Relaxed point defects in NiSb23O37H5 (P1)

Each is one defect in a periodic cell, named by the atoms that it adds and removes. Nearby atoms may have rearranged, and its site needn't be the most stable one. Unless it was free, the lattice is the bulk crystal's, which may come from another functional.

O in place of one H atom (H9Ni2O75Sb46, charge +1), loosely relaxed in r2SCAN+rVV10:
132
Lattice="-7.7461 -11.082 -0.0222 3.8555 -5.5059 11.7497 -7.7733 11.1014 0.0639" pbc="T T T"
O -3.92 -0.747 0.036
H -10.901 -0.888 0.522
H -3.125 -0.951 0.575
H -12.758 -2.014 0.918
H -5.098 -1.969 1.087
O -6.432 -0.136 1.336
O -9.329 -0.009 1.267
O -12.903 -2.882 1.362
O -10.035 -2.922 1.381
O -1.485 -0.002 1.352
O -5.19 -2.872 1.458
O -2.362 -2.843 1.473
O -14.058 -0.065 1.489
H -10.984 -2.925 1.64
H -3.31 -2.895 1.739
Sb -8.074 -1.407 1.764
Sb -0.077 -1.292 1.797
Sb -7.77 -7.003 2.117
Sb -3.851 -6.81 2.147
H -5.846 -0.04 2.148
Sb -7.725 4.015 2.23
Sb -3.878 4.116 2.281
H -12.559 -0.693 2.396
O -9.223 -8.324 2.451
O -6.275 -8.259 2.475
O -2.333 -5.567 2.492
O -5.253 -5.454 2.478
O -9.245 2.775 2.512
O -10.17 -5.662 2.56
O -5.317 5.471 2.57
O -6.337 2.634 2.731
O -11.842 -0.882 3.032
H -11.816 -1.851 3.15
O -5.105 0.155 3.567
O -7.718 -10.4 3.889
Sb -5.909 -9.562 3.943
O -7.769 -6.203 3.938
Sb -5.592 -4.132 3.946
O -11.547 -3.525 3.939
O -3.816 -7.589 4.011
Sb -9.742 -4.354 3.988
Sb -1.946 -4.282 3.963
O -3.738 -3.475 4.017
O -7.96 0.655 3.989
Sb -1.808 1.455 3.96
Sb -9.778 1.59 4.004
O -7.742 4.886 4.017
Sb -5.624 6.804 4.024
O -5.697 -1.103 4.051
O -3.94 3.344 4.133
Sb -6.284 1.533 4.35
O -9.182 -8.316 5.392
O -6.285 -8.27 5.412
O -2.3 -5.628 5.446
O -5.282 -5.497 5.418
O -10.134 -5.603 5.496
O -9.162 2.776 5.465
O -5.279 5.558 5.54
O -6.325 2.972 5.615
Sb -7.76 -6.986 5.771
Sb -3.884 -6.804 5.842
Sb -3.786 -1.497 5.834
Sb -7.74 -1.161 5.93
Sb -7.929 4.246 5.876
Sb -3.865 4.222 5.918
Sb 0.069 -1.199 6.006
Sb -11.557 -1.406 6.078
O -6.327 0.4 6.181
O -2.283 -2.77 6.327
O -5.3 -2.725 6.286
O -6.207 -10.972 6.358
O -13.045 -2.706 6.393
O -10.088 -2.736 6.389
O -9.217 0.118 6.429
O -1.393 0.111 6.37
O -3.843 -0.732 7.715
Sb -5.883 -9.657 7.787
Sb -1.834 -9.716 7.821
O -7.737 -8.908 7.84
Ni -3.845 -8.272 7.825
O -3.815 -4.772 7.772
Sb -5.646 -4.002 7.766
Sb -1.981 -4.015 7.827
Sb 2.121 -4.014 7.823
O 0.071 -1.978 7.83
O -7.613 -1.884 7.771
Sb -1.827 1.372 7.811
O -3.786 -11.78 7.86
O -11.57 -4.758 7.892
Sb -9.741 -4.023 7.857
Sb -5.914 1.527 7.887
O -7.777 2.218 7.927
Ni -3.846 2.817 7.918
O -6.229 0.116 9.209
O -5.253 -13.831 9.305
O -6.247 -10.936 9.269
O -5.272 -2.759 9.294
O -2.356 -2.766 9.35
O -10.027 -2.719 9.344
O -9.192 0.111 9.339
O -1.462 0.069 9.27
Sb -3.825 -1.397 9.559
Sb -7.696 -1.189 9.611
Sb 0.051 -1.195 9.643
Sb -3.753 -12.564 9.672
Sb -7.788 -7.033 9.852
Sb -0.01 -7.025 9.922
Sb -3.898 -6.896 9.863
Sb -3.877 4.224 9.951
O 2.452 -5.563 10.224
O -5.316 -5.542 10.172
O -9.22 -8.339 10.279
O -6.282 -8.267 10.256
O -1.458 -8.312 10.339
O -10.133 -5.601 10.3
O -2.422 -5.607 10.257
O -6.309 2.802 10.361
Sb -5.868 -9.689 11.567
Sb -2.052 -4.257 11.637
Sb -5.659 -4.156 11.575
Sb 2.139 -4.178 11.646
O -3.773 -14.545 11.677
O -7.691 -10.469 11.686
O 0.082 -10.442 11.734
Sb -1.758 -9.681 11.743
O -3.939 -7.675 11.693
O -7.85 -6.276 11.721
Sb -1.779 1.382 11.707
Sb -9.753 -4.311 11.786
O -3.832 -3.44 11.76
Sb -5.881 1.488 11.788
O -3.924 3.447 11.782

O in place of one H atom (H9Ni2O75Sb46, charge +3), loosely relaxed in r2SCAN+rVV10:
132
Lattice="-7.7461 -11.082 -0.0222 3.8555 -5.5059 11.7497 -7.7733 11.1014 0.0639" pbc="T T T"
O -3.92 -0.727 0.012
O -7.585 2.041 0.047
Sb -9.743 7.011 0.108
O -7.771 8.963 0.065
H -10.898 -0.896 0.511
H -3.139 -0.919 0.576
H -12.799 -1.978 0.951
H -5.138 -1.947 1.104
O -10.008 -2.859 1.328
O -9.29 0.014 1.293
O -12.896 -2.858 1.38
O -6.33 -0.185 1.41
O -1.491 0.005 1.36
O -5.165 -2.857 1.468
O -14.033 -0.043 1.505
O -2.414 -2.863 1.561
H -10.949 -2.833 1.613
H -3.395 -2.869 1.706
Sb -8.092 -1.44 1.784
Sb -0.063 -1.255 1.822
Sb -7.736 -6.999 2.098
Sb -3.843 -6.863 2.154
H -5.8 -0.025 2.226
Sb -7.611 3.9 2.185
Sb -3.786 4.171 2.244
H -12.384 -0.672 2.416
O -9.234 2.722 2.355
O -9.196 -8.285 2.461
O -6.223 -8.235 2.481
O -10.093 -5.58 2.485
O -5.221 -5.475 2.497
O -2.406 -5.538 2.502
O -5.272 5.483 2.54
O -6.378 2.494 2.874
O -11.618 -0.893 2.978
H -11.71 -1.839 3.21
O -8.003 0.287 3.764
Sb -9.707 1.451 3.801
O -7.728 -10.373 3.873
Sb -5.908 -9.579 3.923
O -7.702 -6.168 3.933
O -4.989 0.396 3.905
O -7.712 4.919 3.922
O -3.718 -7.64 4.018
Sb -9.744 -4.331 3.982
Sb -5.769 -4.296 3.966
Sb -1.978 -4.302 3.963
O -11.554 -3.517 3.963
Sb -1.826 1.492 3.96
Sb -5.63 6.82 3.963
O -3.751 3.467 4.086
O -3.88 -3.4 4.251
O -5.027 -0.993 4.322
Sb -6.616 1.447 4.525
O -8.388 2.475 5.015
O -9.138 -8.31 5.411
O -6.237 -8.272 5.395
O -5.334 -5.594 5.416
O -2.349 -5.616 5.434
O -10.165 -5.524 5.509
O -5.408 5.49 5.488
O -6.003 2.933 5.649
Sb -7.705 -6.988 5.777
Sb -3.876 -6.838 5.826
Sb -4.022 -1.96 5.803
Sb -7.552 4.255 5.769
Sb -3.861 4.227 5.891
Sb 0.045 -1.154 5.963
Sb -11.657 -1.319 6.132
Sb -8.084 -1.349 6.099
O -2.288 -2.713 6.235
O -6.567 0.361 6.238
O -5.597 -2.914 6.316
O -1.437 0.138 6.291
O -6.208 -10.964 6.359
O -13.064 -2.693 6.407
O -10.052 -2.57 6.469
O -9.341 0.146 6.478
O -4.02 -0.806 7.379
O -3.837 -4.685 7.682
Sb -1.807 1.45 7.711
Sb -5.872 -9.654 7.799
O -7.713 -8.87 7.801
Ni -3.811 -8.247 7.812
O -11.617 -4.7 7.848
Sb -1.992 -3.999 7.808
Sb 2.075 -3.976 7.846
O 0.028 -1.97 7.777
O -3.873 -11.736 7.922
Sb -1.833 -9.679 7.909
Sb -9.79 -3.995 7.905
O -7.752 -1.975 7.917
Sb -5.927 1.482 7.864
O -7.772 2.238 7.934
Ni -3.849 2.815 7.928
Sb -5.714 -4.143 7.957
O -1.53 0.097 9.149
O -2.407 -2.653 9.178
O -6.241 0.058 9.177
O -5.325 -13.814 9.341
O -6.309 -10.913 9.267
O -5.299 -2.718 9.266
Sb -3.875 -1.312 9.341
O -10.11 -2.715 9.397
O -9.215 0.126 9.395
Sb -0.038 -1.165 9.588
Sb -3.825 -12.558 9.726
Sb -7.723 -1.168 9.72
Sb -7.8 -7.011 9.848
Sb 0.035 -7.023 9.902
Sb -3.845 -6.865 9.864
Sb -3.89 4.212 9.974
O -5.228 -5.452 10.145
O -6.264 -8.226 10.227
O -2.364 -5.555 10.231
O 2.444 -5.557 10.226
O -9.221 -8.313 10.28
O -1.448 -8.297 10.311
O -10.157 -5.583 10.295
O -6.293 2.803 10.41
Sb -5.885 -9.675 11.531
Sb -5.584 -4.111 11.625
O -3.789 -14.529 11.704
O -7.707 -10.436 11.668
O 0.072 -10.432 11.722
Sb -1.761 -9.65 11.736
O -3.883 -7.605 11.683
O -7.829 -6.231 11.702
Sb -1.955 -4.316 11.714
Sb 2.126 -4.173 11.653
Sb -1.792 1.421 11.716
Sb -9.763 -4.291 11.779

O in place of one H atom (H9Ni2O75Sb46, charge -1), loosely relaxed in r2SCAN+rVV10:
132
Lattice="-7.7461 -11.082 -0.0222 3.8555 -5.5059 11.7497 -7.7733 11.1014 0.0639" pbc="T T T"
O -11.689 -0.78 0.032
O -3.938 -0.779 0.027
H -10.904 -1.019 0.573
H -3.141 -1.011 0.552
H -12.83 -2.007 0.919
H -5.06 -2.033 1.021
O -13.008 -2.87 1.358
O -10.193 -2.871 1.447
O -5.305 -2.901 1.406
O -2.334 -2.782 1.445
O -14.14 -0.049 1.449
O -9.251 0.015 1.379
O -6.341 -0.031 1.435
O -1.531 0.024 1.35
H -11.139 -2.998 1.679
Sb -7.826 -1.275 1.848
Sb -0.148 -1.295 1.781
H -3.212 -2.806 1.884
Sb -7.773 -6.957 2.119
Sb -3.889 -6.776 2.173
Sb -7.735 4.069 2.163
Sb -3.889 4.21 2.215
H -4.883 -0.551 2.278
O -9.22 -8.287 2.435
O -6.293 -8.228 2.468
O -10.166 -5.57 2.509
O -2.359 -5.548 2.51
O -5.295 -5.417 2.481
H -12.835 -0.705 2.451
O -9.212 2.779 2.478
O -6.281 2.773 2.525
O -5.333 5.548 2.524
O -4.338 -0.933 3.006
H -12.033 -1.875 3.168
O -12.297 -0.936 3.237
O -7.722 -10.331 3.918
O -7.819 -6.17 3.937
O -5.436 -1.404 3.876
O -7.784 0.674 3.942
Sb -5.902 -9.495 3.965
O -3.884 -7.552 4.021
Sb -9.769 -4.292 3.98
Sb -1.931 -4.332 4.029
Sb -5.593 -4.021 3.954
O -11.597 -3.517 3.952
O -3.708 -3.503 4.012
Sb -5.932 1.444 4.018
Sb -9.6 1.502 3.951
Sb -1.812 1.523 3.966
O -7.742 4.864 3.996
Sb -5.675 6.808 4.027
O -3.859 3.482 4.065
O -9.19 -8.258 5.413
O -6.304 -8.204 5.419
O -9.192 2.758 5.433
O -2.342 -5.608 5.509
O -10.155 -5.545 5.5
O -5.303 -5.452 5.455
O -6.307 2.784 5.468
O -5.316 5.539 5.522
Sb -7.765 -6.915 5.774
Sb -7.77 4.07 5.834
Sb -3.911 -6.786 5.85
Sb -3.827 -1.436 5.855
Sb -3.864 4.238 5.886
Sb -7.721 -1.165 5.987
Sb 0.059 -1.137 5.994
Sb -11.57 -1.386 6.069
O -5.309 -2.715 6.299
O -2.315 -2.736 6.322
O -6.212 -10.919 6.363
O -13.068 -2.682 6.387
O -10.121 -2.726 6.396
O -9.221 0.104 6.424
O -6.276 0.155 6.377
O -1.391 0.169 6.389
Sb -1.829 -9.697 7.796
Sb -5.878 -9.634 7.827
O -3.823 -4.744 7.827
Sb -5.653 -3.995 7.775
Sb -1.994 -3.983 7.814
Sb 2.09 -3.987 7.814
O -7.707 -1.953 7.817
O 0.067 -1.93 7.813
O -3.855 -0.685 7.761
Sb -5.903 1.429 7.832
Sb -1.831 1.429 7.827
O -3.817 -11.767 7.854
O -7.731 -8.867 7.867
Ni -3.853 -8.248 7.852
O -11.608 -4.74 7.887
Sb -9.771 -4.003 7.864
O -7.758 2.19 7.894
Ni -3.876 2.832 7.899
O -5.297 -13.81 9.304
O -6.243 -10.942 9.272
O -5.314 -2.717 9.279
O -2.346 -2.701 9.306
O -9.203 0.109 9.314
O -6.25 0.134 9.29
O -1.45 0.133 9.288
O -10.096 -2.723 9.364
Sb -3.844 -1.401 9.584
Sb -7.708 -1.189 9.637
Sb 0.029 -1.174 9.636
Sb -3.799 -12.538 9.664
Sb -7.777 -7.006 9.896
Sb -0.051 -7.03 9.901
Sb -3.885 -6.873 9.912
Sb -3.917 4.239 9.933
O -5.328 -5.545 10.237
O 2.422 -5.533 10.217
O -9.231 -8.304 10.288
O -6.305 -8.267 10.3
O -1.487 -8.333 10.311
O -10.171 -5.583 10.298
O -2.402 -5.599 10.287
O -6.334 2.831 10.368
Sb 2.09 -4.161 11.644
O -3.828 -14.51 11.673
O -7.716 -10.441 11.707
O 0.045 -10.43 11.734
Sb -1.81 -9.713 11.711
Sb -5.893 -9.617 11.691
O -3.948 -7.634 11.744
Sb -2.06 -4.265 11.736
Sb -5.661 -4.18 11.674
O -3.847 -3.419 11.715
Sb -1.813 1.385 11.682
Sb -9.816 -4.281 11.776
Sb -5.923 1.499 11.776
O -3.967 3.462 11.763

O in place of one H atom (H9Ni2O75Sb46, charge -3), loosely relaxed in r2SCAN+rVV10:
132
Lattice="-7.7461 -11.082 -0.0222 3.8555 -5.5059 11.7497 -7.7733 11.1014 0.0639" pbc="T T T"
O -3.998 -0.805 0.019
O -7.823 8.305 0.377
H -10.839 -1.086 0.533
H -3.142 -0.878 0.511
H -12.898 -1.987 1.007
H -5.001 -2.036 0.955
O -1.578 -0.171 1.04
O -14.181 -0.31 1.225
O -12.907 -2.883 1.411
O -5.278 -2.888 1.366
O -9.216 0.029 1.405
O -10.179 -2.857 1.463
O -2.362 -2.906 1.533
O -6.323 0.004 1.45
H -11.144 -2.947 1.661
H -3.305 -2.893 1.802
Sb -0.246 -1.439 1.761
Sb -7.786 -1.271 1.844
Sb -7.762 -6.939 2.142
Sb -3.903 -6.758 2.184
Sb -7.742 4.082 2.169
Sb -3.897 4.246 2.181
H -4.852 -0.568 2.264
O -9.175 -8.294 2.441
O -6.278 -8.196 2.506
O -10.164 -5.562 2.527
O -5.294 -5.4 2.52
H -13.1 -0.755 2.507
O -9.211 2.779 2.485
O -6.288 2.783 2.518
O -2.354 -5.582 2.562
O -5.339 5.559 2.558
O -4.326 -0.951 3.004
H -12.211 -1.842 3.245
O -12.661 -0.981 3.357
O -5.445 -1.429 3.84
O -7.664 -10.286 3.923
O -7.782 0.674 3.931
Sb -5.861 -9.44 4.017
O -3.899 -7.536 4.041
O -7.81 -6.142 3.953
Sb -9.787 -4.284 4.008
Sb -1.937 -4.32 4.032
Sb -5.601 -4.002 3.978
O -11.605 -3.499 3.99
Sb -5.927 1.44 3.992
Sb -9.591 1.5 3.955
Sb -1.765 1.522 3.968
O -3.849 3.45 4.002
O -7.742 4.868 4.005
O -3.717 -3.502 4.062
Sb -5.672 6.804 4.08
O -9.177 -8.244 5.399
O -9.19 2.763 5.428
O -6.311 2.779 5.436
O -6.294 -8.157 5.465
O -10.17 -5.577 5.488
O -2.339 -5.593 5.528
O -5.316 -5.439 5.486
O -5.292 5.494 5.524
Sb -7.779 -6.885 5.796
Sb -7.758 4.066 5.839
Sb -3.911 -6.764 5.871
Sb -3.822 -1.441 5.855
Sb -3.855 4.162 5.851
Sb -7.73 -1.173 6.009
Sb 0.109 -1.129 6.003
Sb -11.56 -1.415 6.11
O -5.311 -2.714 6.309
O -2.314 -2.73 6.333
O -6.26 0.137 6.33
O -1.379 0.167 6.33
O -6.195 -10.881 6.38
O -10.127 -2.751 6.445
O -13.039 -2.696 6.44
O -9.2 0.124 6.439
Sb -1.793 -9.669 7.815
O -7.764 -8.875 7.839
O -3.821 -4.726 7.83
Sb -5.654 -3.978 7.804
Sb -1.989 -3.971 7.828
O -7.668 -1.934 7.839
O 0.045 -1.887 7.829
O -3.844 -0.694 7.754
Sb -5.845 1.43 7.771
Sb -1.869 1.429 7.772
O -3.803 -11.755 7.883
Sb -5.902 -9.592 7.859
Ni -3.846 -8.232 7.862
Sb -9.746 -4.044 7.94
Sb 2.067 -4.047 7.899
O -7.711 2.185 7.856
Ni -3.865 2.846 7.875
O -11.601 -4.75 8.046
O -6.213 0.15 9.236
O -1.487 0.152 9.246
O -5.321 -13.771 9.314
O -6.259 -10.912 9.287
O -5.301 -2.694 9.293
O -2.348 -2.691 9.317
O -9.173 0.129 9.318
O -10.042 -2.681 9.369
Sb -3.833 -1.373 9.591
Sb -0.002 -1.121 9.65
Sb -3.782 -12.555 9.679
Sb -7.666 -1.145 9.656
Sb 0.035 -6.997 9.877
Sb -7.857 -6.928 9.885
Sb -3.88 -6.845 9.91
O 1.949 -5.34 9.907
Sb -3.904 4.283 9.906
O -9.684 -5.444 10.063
O -5.297 -5.496 10.234
O -1.433 -8.339 10.264
O -6.347 -8.241 10.311
O -2.411 -5.555 10.269
O -9.309 -8.212 10.368
O -6.235 2.907 10.445
O -3.804 -14.694 11.493
Sb 2.048 -4.163 11.509
O -7.751 -10.409 11.696
O 0.064 -10.421 11.714
Sb -1.772 -9.708 11.66
Sb -5.932 -9.6 11.674
O -3.918 -7.587 11.738
Sb -9.755 -4.375 11.743
Sb -2.049 -4.25 11.73
Sb -5.653 -4.177 11.696
O -3.839 -3.4 11.734
Sb -1.902 1.451 11.738
O -7.738 -6.224 11.773
Sb -5.796 1.503 11.794

O in place of one H atom (H9Ni2O75Sb46, charge +2, atomic moments summing to 0.8 μB), loosely relaxed in r2SCAN+rVV10:
132
Lattice="-7.7461 -11.082 -0.0222 3.8555 -5.5059 11.7497 -7.7733 11.1014 0.0639" pbc="T T T"
Sb -5.608 -4.15 0.012
O -3.915 -0.734 0.016
Sb -13.611 1.194 0.043
Sb -9.73 7.001 0.064
O -7.772 8.958 0.055
H -10.906 -0.888 0.508
H -3.135 -0.95 0.571
H -12.79 -1.987 0.947
H -5.123 -1.939 1.118
O -9.333 0.005 1.237
O -10.03 -2.874 1.334
O -12.9 -2.863 1.383
O -6.401 -0.152 1.355
O -1.487 -0.001 1.364
O -5.159 -2.852 1.474
O -2.363 -2.852 1.506
O -14.041 -0.061 1.514
H -10.972 -2.869 1.616
H -3.322 -2.882 1.738
Sb -8.109 -1.408 1.76
Sb -0.073 -1.28 1.821
Sb -7.745 -7.001 2.113
Sb -3.84 -6.845 2.155
H -5.897 0.042 2.193
Sb -7.736 3.953 2.196
Sb -3.822 4.182 2.226
O -9.213 -8.306 2.43
H -12.39 -0.674 2.429
O -9.314 2.73 2.39
O -6.254 -8.256 2.496
O -10.109 -5.591 2.473
O -2.326 -5.589 2.49
O -5.225 -5.469 2.503
O -5.276 5.518 2.528
O -6.469 2.558 2.84
O -11.611 -0.883 2.976
H -11.682 -1.829 3.21
O -5.214 0.366 3.702
O -8.091 0.338 3.788
O -7.763 -10.386 3.884
Sb -5.943 -9.587 3.943
O -7.784 -6.199 3.939
Sb -9.789 1.502 3.867
Sb -1.849 1.498 3.943
O -7.703 4.944 3.944
O -3.732 -7.608 4.033
Sb -9.714 -4.355 3.972
Sb -1.932 -4.317 3.968
Sb -5.602 -4.169 3.962
O -11.523 -3.516 3.959
Sb -5.611 6.844 3.97
O -3.744 -3.477 4.084
O -3.774 3.466 4.066
O -5.314 -0.955 4.219
Sb -6.68 1.508 4.486
O -8.441 2.523 5.05
O -9.173 -8.326 5.407
O -6.274 -8.276 5.404
O -2.292 -5.656 5.45
O -5.302 -5.537 5.423
O -10.165 -5.539 5.504
O -5.381 5.512 5.487
O -6.025 2.963 5.622
Sb -7.745 -6.995 5.772
Sb -3.8 -1.609 5.839
Sb -7.577 4.284 5.791
Sb -3.871 -6.803 5.852
Sb -3.869 4.217 5.879
Sb 0.044 -1.199 6.002
Sb -11.615 -1.342 6.126
Sb -7.99 -1.289 6.055
O -6.547 0.398 6.21
O -5.319 -2.781 6.271
O -2.263 -2.784 6.325
O -6.226 -10.975 6.361
O -13.046 -2.697 6.409
O -1.448 0.083 6.356
O -10.034 -2.593 6.451
O -9.314 0.141 6.474
O -3.925 -0.73 7.632
O -3.817 -4.797 7.74
Sb -5.885 -9.664 7.796
O -7.736 -8.911 7.82
Ni -3.818 -8.274 7.803
Sb -1.983 -4.056 7.833
Sb -5.654 -4.043 7.79
O 0.076 -1.983 7.824
Sb -1.83 1.392 7.78
O -3.848 -11.754 7.913
Sb -1.829 -9.688 7.908
O -11.596 -4.703 7.861
Sb -9.767 -3.998 7.88
Sb 2.096 -3.978 7.851
O -7.671 -1.938 7.871
Sb -5.918 1.489 7.881
O -7.771 2.235 7.931
Ni -3.844 2.823 7.925
O -6.245 0.092 9.215
O -1.502 0.063 9.228
O -5.291 -13.819 9.345
O -6.279 -10.927 9.279
O -5.27 -2.761 9.269
O -2.371 -2.75 9.284
O -10.063 -2.715 9.379
O -9.208 0.104 9.382
Sb -3.83 -1.389 9.503
Sb 0.014 -1.186 9.635
Sb -3.784 -12.565 9.719
Sb -7.705 -1.18 9.696
Sb -7.799 -7.027 9.843
Sb -3.897 -6.887 9.85
Sb 0.016 -7.025 9.909
Sb -3.888 4.214 9.968
O -5.307 -5.52 10.131
O -6.273 -8.252 10.224
O -2.413 -5.591 10.235
O 2.448 -5.558 10.228
O -9.219 -8.336 10.283
O -1.436 -8.325 10.317
O -10.149 -5.594 10.302
O -6.289 2.808 10.378
Sb -5.872 -9.677 11.548
Sb -5.652 -4.141 11.55
O -3.779 -14.546 11.694
O -7.697 -10.449 11.679
O 0.082 -10.433 11.736
O -3.916 -7.641 11.675
O -7.85 -6.258 11.703
Sb -2.035 -4.279 11.652
Sb 2.129 -4.178 11.659
O -3.814 -3.446 11.746
Sb -1.785 1.402 11.726

H in place of one Sb atom (H11Ni2O74Sb45, charge -2), loosely relaxed in r2SCAN+rVV10:
132
Lattice="-7.7461 -11.082 -0.0222 3.8555 -5.5059 11.7497 -7.7733 11.1014 0.0639" pbc="T T T"
O -11.542 -4.947 0.037
Sb -5.646 6.881 0.041
O -11.712 -0.795 0.066
O -7.691 8.896 0.118
H -4.776 -1.905 0.55
H -10.897 -0.996 0.577
H -12.812 -1.999 0.986
O -5.058 -2.687 1.088
O -9.228 0.021 1.347
O -6.312 -0.035 1.321
O -12.95 -2.863 1.436
O -2.258 -2.9 1.384
O -10.111 -2.868 1.461
H -3.237 -2.81 1.476
O -14.105 -0.079 1.549
O -1.473 0.009 1.469
H -11.057 -2.955 1.707
Sb -7.804 -1.267 1.735
Sb -0.115 -1.343 1.847
Sb -7.762 -6.973 2.14
Sb -3.884 -6.836 2.185
Sb -7.775 4.13 2.214
Sb -3.884 4.261 2.23
H -4.957 -0.695 2.317
O -9.217 -8.291 2.46
O -6.299 -8.256 2.501
O -5.316 -5.501 2.514
H -12.634 -0.678 2.461
O -9.23 2.809 2.528
O -10.138 -5.561 2.569
O -2.403 -5.589 2.559
O -6.293 2.859 2.564
O -5.31 5.614 2.554
H -4.19 -1.824 3.079
O -4.405 -0.87 3.107
H -11.847 -1.818 3.214
O -11.961 -0.849 3.151
O -3.854 -3.469 3.935
Sb -1.827 1.488 3.948
O -7.745 -10.377 3.963
Sb -5.921 -9.549 3.974
O -3.901 -7.605 4.025
O -7.762 -6.167 3.967
Sb -9.755 -4.273 4.029
Sb -2.039 -4.262 3.976
Sb -5.673 -4.235 3.997
O -11.566 -3.474 3.991
O -7.746 0.783 4.012
O -7.755 4.974 4.024
Sb -9.583 1.552 4.05
Sb -5.918 1.593 4.074
O -3.889 3.513 4.074
Sb -5.654 6.87 4.064
O -9.201 -8.281 5.376
O -6.317 -8.254 5.426
O -9.221 2.918 5.429
O -10.143 -5.536 5.527
O -5.351 -5.523 5.471
O -2.446 -5.508 5.492
O -6.295 2.936 5.479
O -5.299 5.587 5.543
Sb -7.78 -6.977 5.8
Sb -3.889 -6.822 5.845
Sb -7.776 4.176 5.878
Sb -3.872 4.256 5.907
Sb 0.028 -1.173 6.044
Sb -3.837 -1.378 6.069
Sb -7.768 -1 6.129
Sb -11.567 -1.341 6.175
O -6.247 -10.958 6.396
O -13.077 -2.666 6.424
O -5.337 -2.667 6.359
O -2.376 -2.713 6.399
O -1.456 0.103 6.439
O -10.129 -2.694 6.479
O -6.256 0.244 6.499
O -9.225 0.247 6.609
Sb -5.903 -9.661 7.845
Ni -3.938 -8.239 7.817
O -3.936 -4.72 7.818
Sb 2.06 -3.981 7.848
Sb -5.748 -3.925 7.835
O -7.756 -8.912 7.856
O -11.637 -4.711 7.905
Sb -2.082 -4.051 7.851
Sb -9.8 -4.008 7.926
O 0.061 -1.965 7.861
O -7.695 -1.906 7.914
O -3.814 -0.695 7.92
Sb -1.848 1.385 7.894
O -7.731 2.324 7.881
Ni -3.802 2.835 7.87
O -3.904 -11.797 7.966
Sb -5.914 1.568 7.991
Sb -1.793 -9.476 8.081
O -6.279 -10.933 9.322
O -1.464 0.074 9.335
O -6.239 0.155 9.347
O -5.355 -13.826 9.369
O -2.361 -2.756 9.36
O -10.129 -2.746 9.434
O -5.326 -2.713 9.368
O -9.231 0.106 9.41
Sb -3.823 -1.448 9.733
Sb 0.038 -1.203 9.681
Sb -7.707 -1.138 9.738
Sb -3.835 -12.584 9.763
Sb -3.999 -6.847 9.834
Sb -7.86 -7.005 9.929
O -1.677 -8.445 10.002
Sb -4.051 4.07 10.006
O -5.45 -5.518 10.227
O -2.608 -5.502 10.156
O -5.873 2.766 10.219
O -9.203 -8.398 10.333
O -6.341 -8.247 10.311
O 2.45 -5.58 10.304
H -0.773 -7.048 10.404
O -10.197 -5.687 10.365
H 0.717 -6.785 10.741
O -0.185 -6.45 10.938
O 0.118 -10.363 11.591
Sb -1.748 -9.636 11.552
Sb -2.068 -4.281 11.6
O -3.845 -14.558 11.715
Sb -5.878 -9.603 11.672
O -3.974 -7.622 11.672
Sb 2.085 -4.254 11.721
Sb -5.669 -4.145 11.673
O -3.845 -3.384 11.717
Sb -5.771 1.437 11.665
Sb -9.832 -4.362 11.788
